Relaxed structures: Fm-3m Ir(100) on Fd-3m ZnAl2O4(100)

9 cells of Ir(100) on 2 of ZnAl2O4(100), with [01-1] along [001]; the film is strained by −0.9% and −0.9% in the plane and +0.7% along its normal. The learned potential PET-MAD placed the film on the substrate, for up to three pairs of terminations. DFT then relaxed up to 6 Å on each side of the interface, with the rest of the substrate held and the rest of the film rigid, and the same atoms of each slab alone.

The interface (Al36Ir63O72Zn18), relaxed in r2SCAN+rVV10:
189
Lattice="5.7 5.7 0 -5.7 5.7 0 0 0 46.08" pbc="T T F"
O 1.256 3.025 7.019
O 1.256 8.725 7.019
O -1.606 4.468 7.527
O 4.094 4.468 7.527
Al -0.073 3.745 7.694
Al -0.073 9.445 7.694
Zn -2.972 3.066 8.159
Zn 2.728 3.066 8.159
O -0.095 1.133 9.197
O -0.095 6.833 9.197
Al -1.513 5.598 9.256
Al 4.187 5.598 9.256
O -2.906 6.961 9.34
O 2.794 6.961 9.34
O 0.087 4.39 9.352
O 0.087 10.09 9.352
O -2.988 4.457 9.584
O 2.712 4.457 9.584
Al -4.361 5.763 9.567
Al 1.339 5.763 9.567
Zn -0.001 2.673 10.403
Zn -0.001 8.373 10.403
O -1.617 5.708 11.26
O 4.083 5.708 11.26
Al -2.876 4.29 11.422
Al 2.824 4.29 11.422
O -4.143 5.772 11.371
O 1.557 5.772 11.371
Al -2.835 7.148 11.385
Al 2.865 7.148 11.385
O 1.567 2.847 11.53
O -1.588 2.855 11.511
O 1.567 8.547 11.53
O -1.588 8.555 11.511
Zn -0.071 5.703 12.431
Zn 5.629 5.703 12.431
O -2.85 4.113 13.312
O 2.85 4.113 13.312
O -2.85 7.287 13.312
O 2.85 7.287 13.312
Al -1.425 2.85 13.426
Al 1.425 2.85 13.426
Al -1.425 8.55 13.426
Al 1.425 8.55 13.426
O 0 1.587 13.541
O 0 4.113 13.541
O 0 7.287 13.541
O 0 9.813 13.541
Zn -2.85 5.7 14.434
Zn 2.85 5.7 14.434
O -1.263 2.85 15.327
O 1.263 2.85 15.327
O -1.263 8.55 15.327
O 1.263 8.55 15.327
Al 0 1.425 15.442
Al 0 4.275 15.442
Al 0 7.125 15.442
Al 0 9.975 15.442
O -4.437 5.7 15.556
O -1.263 5.7 15.556
O 1.263 5.7 15.556
O 4.437 5.7 15.556
Zn -2.85 2.85 16.449
Zn 2.85 2.85 16.449
O 0 1.263 17.342
O 0 4.437 17.342
O 0 6.963 17.342
O 0 10.137 17.342
Al -4.275 5.7 17.457
Al -1.425 5.7 17.457
Al 1.425 5.7 17.457
Al 4.275 5.7 17.457
O -2.85 4.437 17.571
O 2.85 4.437 17.571
O -2.85 6.963 17.571
O 2.85 6.963 17.571
Zn 0 2.85 18.465
Zn 0 8.55 18.465
O -4.113 5.7 19.358
O -1.587 5.7 19.358
O 1.587 5.7 19.358
O 4.113 5.7 19.358
Al -2.85 4.275 19.472
Al 2.85 4.275 19.472
Al -2.85 7.125 19.472
Al 2.85 7.125 19.472
O -1.587 2.85 19.587
O 1.587 2.85 19.587
O -1.587 8.55 19.587
O 1.587 8.55 19.587
Zn -0.003 5.666 20.441
Zn -0.002 11.365 20.494
O -2.849 4.14 21.389
O 2.855 4.105 21.398
O -2.852 7.273 21.402
O 2.867 7.268 21.363
O -0.008 1.611 21.55
Al 1.442 2.842 21.501
Al -1.442 2.877 21.484
O 0 7.251 21.523
Al -1.413 8.542 21.503
Al 1.434 8.535 21.465
O 0.037 4.111 21.588
O 0.02 9.786 21.616
Zn 2.932 5.693 22.532
Zn -2.808 5.712 22.619
O 1.296 8.414 23.282
Al -0.098 1.399 23.374
O -1.284 2.895 23.413
Al 0.031 7.04 23.369
O -1.203 8.45 23.437
O 1.217 2.838 23.455
Al -0.001 4.279 23.453
O 4.555 5.644 23.529
O -1.133 5.675 23.584
Al 0.037 9.911 23.593
O -4.468 5.848 23.734
O 1.317 5.668 23.813
Zn -2.961 3.058 24.616
Zn -2.813 8.312 24.582
O 1.069 9.682 25.31
Al 2.274 5.703 25.421
O 3.215 4.233 25.477
O 3.224 7.177 25.484
Al -4.476 5.725 25.637
O -3.187 6.91 25.864
Ir 1.36 2.138 27.496
Ir -0.492 3.974 27.538
Ir 3.326 3.988 27.513
Ir -2.294 5.824 27.486
Ir 3.305 7.728 27.489
Ir 1.388 9.62 27.492
Ir 1.347 5.862 27.631
Ir 5.251 5.878 27.559
Ir -0.484 7.735 27.603
Ir -0.49 2.063 29.388
Ir 1.412 3.935 29.415
Ir -2.419 3.951 29.365
Ir -4.279 5.85 29.413
Ir 3.292 5.854 29.426
Ir -2.4 7.78 29.412
Ir 1.413 7.77 29.438
Ir -0.504 9.664 29.402
Ir -0.551 5.855 29.455
Ir -0.501 3.954 31.344
Ir 5.206 5.864 31.348
Ir 1.395 2.05 31.352
Ir 3.302 3.961 31.358
Ir -2.412 5.854 31.367
Ir 1.396 5.857 31.363
Ir -0.497 7.756 31.355
Ir 3.305 7.753 31.35
Ir 1.405 9.663 31.365
Ir -0.499 2.059 33.302
Ir -2.399 3.959 33.302
Ir 1.401 3.959 33.302
Ir -4.299 5.859 33.302
Ir -0.499 5.859 33.302
Ir 3.301 5.859 33.302
Ir -2.399 7.759 33.302
Ir 1.401 7.759 33.302
Ir -0.499 9.659 33.302
Ir 1.401 2.058 35.244
Ir -0.499 3.958 35.244
Ir 3.301 3.958 35.244
Ir -2.399 5.858 35.244
Ir 1.401 5.858 35.244
Ir 5.201 5.858 35.244
Ir -0.499 7.758 35.244
Ir 3.301 7.758 35.244
Ir 1.401 9.658 35.244
Ir -0.497 2.057 37.182
Ir -2.397 3.957 37.182
Ir 1.403 3.957 37.182
Ir -4.297 5.857 37.182
Ir -0.497 5.857 37.182
Ir 3.303 5.857 37.182
Ir -2.397 7.757 37.182
Ir 1.403 7.757 37.182
Ir -0.497 9.657 37.182
Ir 1.405 2.057 39.024
Ir -0.495 3.957 39.024
Ir 3.305 3.957 39.024
Ir -2.395 5.857 39.024
Ir 1.405 5.857 39.024
Ir 5.205 5.857 39.024
Ir -0.495 7.757 39.024
Ir 3.305 7.757 39.024
Ir 1.405 9.657 39.024

The strained slab of Fm-3m Ir(100) alone (Ir63), relaxed in r2SCAN+rVV10:
63
Lattice="5.7 5.7 0 -5.7 5.7 0 0 0 25.6" pbc="T T F"
Ir -0.16 2.307 7.049
Ir -2.059 4.207 7.049
Ir 1.74 4.207 7.049
Ir -3.96 6.107 7.049
Ir -0.16 6.107 7.049
Ir 3.64 6.107 7.049
Ir -2.06 8.007 7.049
Ir 1.74 8.007 7.049
Ir -0.16 9.907 7.049
Ir -0.16 0.407 8.91
Ir -2.06 2.307 8.91
Ir 1.74 2.307 8.91
Ir -3.96 4.207 8.91
Ir -0.16 4.207 8.909
Ir 3.64 4.207 8.91
Ir -2.06 6.107 8.91
Ir 1.74 6.107 8.91
Ir -0.16 8.007 8.91
Ir -0.16 2.307 10.848
Ir -2.06 4.207 10.848
Ir 1.74 4.207 10.848
Ir -3.96 6.107 10.848
Ir -0.16 6.107 10.848
Ir 3.64 6.107 10.848
Ir -2.06 8.007 10.848
Ir 1.74 8.007 10.848
Ir -0.16 9.908 10.848
Ir -0.16 0.408 12.8
Ir -2.06 2.308 12.8
Ir 1.74 2.308 12.8
Ir -3.96 4.208 12.8
Ir -0.16 4.208 12.8
Ir 3.64 4.208 12.8
Ir -2.06 6.108 12.8
Ir 1.74 6.108 12.8
Ir -0.16 8.008 12.8
Ir -0.16 2.307 14.742
Ir -2.06 4.207 14.742
Ir 1.74 4.207 14.742
Ir -3.96 6.107 14.742
Ir -0.16 6.107 14.742
Ir 3.64 6.107 14.742
Ir -2.06 8.007 14.742
Ir 1.74 8.007 14.742
Ir -0.16 9.907 14.742
Ir -0.158 0.406 16.679
Ir -2.058 2.306 16.679
Ir 1.742 2.306 16.679
Ir -3.958 4.206 16.679
Ir -0.158 4.206 16.679
Ir 3.642 4.206 16.679
Ir -2.058 6.106 16.679
Ir 1.742 6.106 16.679
Ir -0.158 8.006 16.679
Ir -0.156 2.305 18.521
Ir -2.056 4.205 18.521
Ir 1.744 4.205 18.521
Ir -3.956 6.106 18.521
Ir -0.156 6.106 18.521
Ir 3.644 6.106 18.521
Ir -2.056 8.006 18.521
Ir 1.744 8.006 18.521
Ir -0.156 9.906 18.521

The interface (Al36Ir63O72Zn18), relaxed in r2SCAN+rVV10:
189
Lattice="5.7 5.7 0 -5.7 5.7 0 0 0 46.08" pbc="T T F"
O 1.222 3.282 7.046
O 1.222 8.982 7.046
O -1.501 5.044 7.537
O 4.199 5.044 7.537
Al -0.114 4.091 7.627
Al -0.114 9.791 7.627
Zn 2.373 2.898 8.433
Zn 2.373 8.599 8.433
O -0.05 1.139 9.34
Al -1.512 5.674 9.26
Al 4.188 5.674 9.26
O -0.05 6.839 9.34
O 0.074 4.367 9.401
O 0.074 10.068 9.401
O -2.944 6.97 9.466
O 2.756 6.97 9.466
O -2.965 4.435 9.627
O 2.735 4.435 9.627
Al -4.379 5.715 9.687
Al 1.321 5.715 9.687
Zn -0.014 2.701 10.468
Zn -0.014 8.401 10.468
O -1.62 5.708 11.33
O 4.08 5.708 11.33
Al -2.848 4.278 11.492
Al 2.852 4.278 11.492
O -4.125 5.733 11.474
O 1.575 5.733 11.474
Al -2.834 7.133 11.492
Al 2.866 7.133 11.492
O -1.586 2.848 11.592
O 1.579 2.838 11.6
O -1.586 8.548 11.592
O 1.579 8.538 11.6
Zn -0.079 5.7 12.506
Zn 5.621 5.7 12.506
O -2.85 4.113 13.391
O 2.85 4.113 13.391
O -2.85 7.287 13.391
O 2.85 7.287 13.391
Al -1.425 2.85 13.505
Al 1.425 2.85 13.505
Al -1.425 8.55 13.505
Al 1.425 8.55 13.505
O 0 1.587 13.62
O 0 4.113 13.62
O 0 7.287 13.62
O 0 9.813 13.62
Zn -2.85 5.7 14.513
Zn 2.85 5.7 14.513
O -1.263 2.85 15.406
O 1.263 2.85 15.406
O -1.263 8.55 15.406
O 1.263 8.55 15.406
Al 0 1.425 15.521
Al 0 4.275 15.521
Al 0 7.125 15.521
Al 0 9.975 15.521
O -4.437 5.7 15.635
O -1.263 5.7 15.635
O 1.263 5.7 15.635
O 4.437 5.7 15.635
Zn -2.85 2.85 16.528
Zn 2.85 2.85 16.528
O 0 1.263 17.421
O 0 4.437 17.421
O 0 6.963 17.421
O 0 10.137 17.421
Al -4.275 5.7 17.536
Al -1.425 5.7 17.536
Al 1.425 5.7 17.536
Al 4.275 5.7 17.536
O -2.85 4.437 17.651
O 2.85 4.437 17.651
O -2.85 6.963 17.651
O 2.85 6.963 17.651
Zn 0 2.85 18.544
Zn 0 8.55 18.544
O -4.113 5.7 19.437
O -1.587 5.7 19.437
O 1.587 5.7 19.437
O 4.113 5.7 19.437
Al -2.85 4.275 19.551
Al 2.85 4.275 19.551
Al -2.85 7.125 19.551
Al 2.85 7.125 19.551
O -1.587 2.85 19.666
O 1.587 2.85 19.666
O -1.587 8.55 19.666
O 1.587 8.55 19.666
Zn 0.001 5.691 20.518
Zn -0.003 11.34 20.554
O -2.843 7.288 21.447
Al 1.447 2.844 21.544
O -2.832 4.102 21.467
O 2.844 4.142 21.478
O 2.857 7.264 21.474
O 0.008 1.578 21.621
Al -1.443 2.82 21.567
O -0.002 4.09 21.636
O -0.036 7.282 21.605
Al -1.43 8.588 21.567
Al 1.43 8.553 21.626
O -0.001 9.801 21.71
Zn -2.739 5.697 22.558
Zn 2.971 5.724 22.698
Al 0.071 1.331 23.439
O 1.27 2.814 23.429
Al -0.045 7.103 23.424
Al 0.014 4.281 23.454
O -1.308 8.499 23.529
O 1.203 8.466 23.469
O -1.169 2.814 23.581
O -1.163 5.661 23.663
O 4.61 5.69 23.682
Al 0.011 9.905 23.743
O -4.281 5.723 23.775
O 1.222 5.741 23.77
Zn -2.868 8.432 24.657
Al -3.675 5.226 25.446
Zn -1.737 2.835 25.469
O 0.475 9.963 25.527
O 2.044 4.172 25.607
Al 1.501 5.826 25.569
O -3.041 6.943 25.902
O 2.775 6.99 25.913
Ir -2.083 4.24 27.491
Ir -0.106 6.09 27.515
Ir -1.984 7.964 27.531
Ir -0.148 9.898 27.489
Ir -0.158 2.302 27.601
Ir 1.778 4.141 27.591
Ir 3.742 6.088 27.561
Ir 1.745 8.011 27.55
Ir -3.994 6.135 27.664
Ir -0.148 0.398 29.449
Ir -3.925 4.194 29.424
Ir -0.146 4.214 29.405
Ir 3.68 4.184 29.401
Ir 1.76 6.085 29.449
Ir -0.13 7.994 29.397
Ir -2.039 2.312 29.457
Ir 1.758 2.337 29.499
Ir -2.022 6.091 29.459
Ir -0.14 2.295 31.376
Ir -2.047 4.205 31.373
Ir 1.77 4.213 31.393
Ir -3.937 6.101 31.396
Ir -0.135 6.115 31.371
Ir 3.659 6.094 31.384
Ir -2.031 8.006 31.387
Ir 1.764 7.998 31.374
Ir -0.134 9.897 31.369
Ir -0.138 0.403 33.326
Ir -2.038 2.303 33.326
Ir 1.762 2.303 33.326
Ir -3.938 4.203 33.326
Ir -0.138 4.203 33.326
Ir 3.662 4.203 33.326
Ir -2.038 6.103 33.326
Ir 1.762 6.103 33.326
Ir -0.138 8.003 33.326
Ir -0.138 2.302 35.268
Ir -2.038 4.202 35.268
Ir 1.762 4.202 35.268
Ir -3.938 6.102 35.268
Ir -0.138 6.102 35.268
Ir 3.662 6.102 35.268
Ir -2.038 8.002 35.268
Ir 1.762 8.002 35.268
Ir -0.138 9.902 35.268
Ir -0.136 0.401 37.206
Ir -2.036 2.301 37.206
Ir 1.764 2.301 37.206
Ir -3.936 4.201 37.206
Ir -0.136 4.201 37.206
Ir 3.664 4.201 37.206
Ir -2.036 6.101 37.206
Ir 1.764 6.101 37.206
Ir -0.136 8.001 37.206
Ir -0.134 2.3 39.048
Ir -2.034 4.2 39.048
Ir 1.766 4.2 39.048
Ir -3.934 6.101 39.048
Ir -0.134 6.101 39.048
Ir 3.666 6.101 39.048
Ir -2.034 8.001 39.048
Ir 1.766 8.001 39.048
Ir -0.134 9.9 39.048
